Relaxed structures from a DFT study of Ga on Mo's site in Mo (Im-3m)

They can include metastable forms and reference structures, such as a clean host or a free molecule. Learned potentials proposed many of the starting structures, and made any amorphous part.

A periodic cell (GaMo215), relaxed in r2SCAN:
216
Lattice="-9.4532 9.4532 9.4532 9.4532 -9.4532 9.4532 9.4532 9.4532 -9.4532" pbc="T T T"
Mo 7.859 7.859 -7.859
Mo 6.302 6.302 -6.302
Mo 9.453 6.297 -6.297
Mo 6.297 9.453 -6.297
Mo 4.727 4.727 -4.727
Mo 7.879 4.729 -4.729
Mo 11.027 4.729 -4.729
Mo 4.729 7.879 -4.729
Mo 7.879 7.879 -4.723
Mo 4.729 11.027 -4.729
Mo 3.151 3.151 -3.151
Mo 6.303 6.303 -3.155
Mo 9.453 6.303 -3.151
Mo 6.303 9.453 -3.151
Mo 6.299 3.15 -3.15
Mo 9.453 3.15 -3.15
Mo 12.608 3.15 -3.15
Mo 3.15 6.299 -3.15
Mo 3.15 9.453 -3.15
Mo 3.15 12.608 -3.15
Mo 1.594 1.594 -1.594
Mo 4.73 1.575 -1.575
Mo 7.878 1.575 -1.575
Mo 11.029 1.575 -1.575
Mo 14.176 1.575 -1.575
Mo 1.575 4.73 -1.575
Mo 4.724 4.724 -1.574
Mo 7.877 4.727 -1.576
Mo 11.029 4.727 -1.576
Mo 1.575 7.878 -1.575
Mo 4.727 7.877 -1.576
Mo 7.878 7.878 -1.576
Mo 1.575 11.029 -1.575
Mo 4.727 11.029 -1.576
Mo 1.575 14.176 -1.575
Ga 0 0 0
Mo 3.109 0 0
Mo 6.287 0 0
Mo 9.453 0 0
Mo 12.62 0 0
Mo 15.798 0 0
Mo 0 3.109 0
Mo 3.156 3.156 0
Mo 6.302 3.151 0
Mo 9.453 3.151 0
Mo 12.604 3.151 0
Mo 0 6.287 0
Mo 3.151 6.302 0
Mo 6.303 6.303 0
Mo 9.453 6.302 0
Mo 0 9.453 0
Mo 3.151 9.453 0
Mo 6.302 9.453 0
Mo 0 12.62 0
Mo 3.151 12.604 0
Mo 0 15.798 0
Mo 1.594 -1.594 1.594
Mo 4.73 -1.575 1.575
Mo 7.878 -1.575 1.575
Mo 11.029 -1.575 1.575
Mo 14.176 -1.575 1.575
Mo -1.594 1.594 1.594
Mo 1.594 1.594 1.594
Mo 4.73 1.575 1.575
Mo 7.878 1.575 1.575
Mo 11.029 1.575 1.575
Mo 14.176 1.575 1.575
Mo -1.575 4.73 1.575
Mo 1.575 4.73 1.575
Mo 4.724 4.724 1.574
Mo 7.877 4.727 1.576
Mo 11.029 4.727 1.576
Mo -1.575 7.878 1.575
Mo 1.575 7.878 1.575
Mo 4.727 7.877 1.576
Mo 7.878 7.878 1.576
Mo -1.575 11.029 1.575
Mo 1.575 11.029 1.575
Mo 4.727 11.029 1.576
Mo -1.575 14.176 1.575
Mo 1.575 14.176 1.575
Mo 6.299 -3.15 3.15
Mo 9.453 -3.15 3.15
Mo 12.608 -3.15 3.15
Mo 0 0 3.109
Mo 6.299 3.15 3.15
Mo 9.453 3.15 3.15
Mo 12.608 3.15 3.15
Mo -3.15 6.299 3.15
Mo 3.15 6.299 3.15
Mo -3.15 9.453 3.15
Mo 3.15 9.453 3.15
Mo -3.15 12.608 3.15
Mo 3.15 12.608 3.15
Mo 3.151 -3.151 3.151
Mo 3.156 0 3.156
Mo 6.302 0 3.151
Mo 9.453 0 3.151
Mo 12.604 0 3.151
Mo -3.151 3.151 3.151
Mo 0 3.156 3.156
Mo 3.151 3.151 3.151
Mo 0 6.302 3.151
Mo 6.303 6.303 3.155
Mo 9.453 6.303 3.151
Mo 0 9.453 3.151
Mo 6.303 9.453 3.151
Mo 0 12.604 3.151
Mo 4.727 -4.727 4.727
Mo 7.879 -4.729 4.729
Mo 11.027 -4.729 4.729
Mo 1.575 -1.575 4.73
Mo 4.724 -1.574 4.724
Mo 7.877 -1.576 4.727
Mo 11.029 -1.576 4.727
Mo -1.575 1.575 4.73
Mo 1.575 1.575 4.73
Mo 4.724 1.574 4.724
Mo 7.877 1.576 4.727
Mo 11.029 1.576 4.727
Mo -4.727 4.727 4.727
Mo -1.574 4.724 4.724
Mo 1.574 4.724 4.724
Mo 4.727 4.727 4.727
Mo 7.879 4.729 4.729
Mo 11.027 4.729 4.729
Mo -4.729 7.879 4.729
Mo -1.576 7.877 4.727
Mo 1.576 7.877 4.727
Mo 4.729 7.879 4.729
Mo 7.879 7.879 4.723
Mo -4.729 11.027 4.729
Mo -1.576 11.029 4.727
Mo 1.576 11.029 4.727
Mo 4.729 11.027 4.729
Mo 6.302 -6.302 6.302
Mo 9.453 -6.297 6.297
Mo 6.303 -3.155 6.303
Mo 9.453 -3.151 6.303
Mo 3.15 -3.15 6.299
Mo 0 0 6.287
Mo 3.151 0 6.302
Mo 6.303 0 6.303
Mo 9.453 0 6.302
Mo -3.15 3.15 6.299
Mo 3.15 3.15 6.299
Mo 0 3.151 6.302
Mo 6.303 3.155 6.303
Mo 9.453 3.151 6.303
Mo -6.302 6.302 6.302
Mo -3.155 6.303 6.303
Mo 0 6.303 6.303
Mo 3.155 6.303 6.303
Mo 6.302 6.302 6.302
Mo 9.453 6.297 6.297
Mo -6.297 9.453 6.297
Mo -3.151 9.453 6.303
Mo 0 9.453 6.302
Mo 3.151 9.453 6.303
Mo 6.297 9.453 6.297
Mo 7.859 -7.859 7.859
Mo 4.729 -4.729 7.879
Mo 7.879 -4.723 7.879
Mo 1.575 -1.575 7.878
Mo 4.727 -1.576 7.877
Mo 7.878 -1.576 7.878
Mo -1.575 1.575 7.878
Mo 1.575 1.575 7.878
Mo 4.727 1.576 7.877
Mo 7.878 1.576 7.878
Mo -4.729 4.729 7.879
Mo -1.576 4.727 7.877
Mo 1.576 4.727 7.877
Mo 4.729 4.729 7.879
Mo 7.879 4.723 7.879
Mo -7.859 7.859 7.859
Mo -4.723 7.879 7.879
Mo -1.576 7.878 7.878
Mo 1.576 7.878 7.878
Mo 4.723 7.879 7.879
Mo 7.859 7.859 7.859
Mo 6.297 -6.297 9.453
Mo 6.303 -3.151 9.453
Mo 3.15 -3.15 9.453
Mo 0 0 9.453
Mo 3.151 0 9.453
Mo 6.302 0 9.453
Mo -3.15 3.15 9.453
Mo 3.15 3.15 9.453
Mo 0 3.151 9.453
Mo 6.303 3.151 9.453
Mo -6.297 6.297 9.453
Mo -3.151 6.303 9.453
Mo 0 6.302 9.453
Mo 3.151 6.303 9.453
Mo 6.297 6.297 9.453
Mo 4.729 -4.729 11.027
Mo 1.575 -1.575 11.029
Mo 4.727 -1.576 11.029
Mo -1.575 1.575 11.029
Mo 1.575 1.575 11.029
Mo 4.727 1.576 11.029
Mo -4.729 4.729 11.027
Mo -1.576 4.727 11.029
Mo 1.576 4.727 11.029
Mo 4.729 4.729 11.027
Mo 3.15 -3.15 12.608
Mo 0 0 12.62
Mo 3.151 0 12.604
Mo -3.15 3.15 12.608
Mo 3.15 3.15 12.608
Mo 0 3.151 12.604
Mo 1.575 -1.575 14.176
Mo -1.575 1.575 14.176
Mo 1.575 1.575 14.176
Mo 0 0 15.798
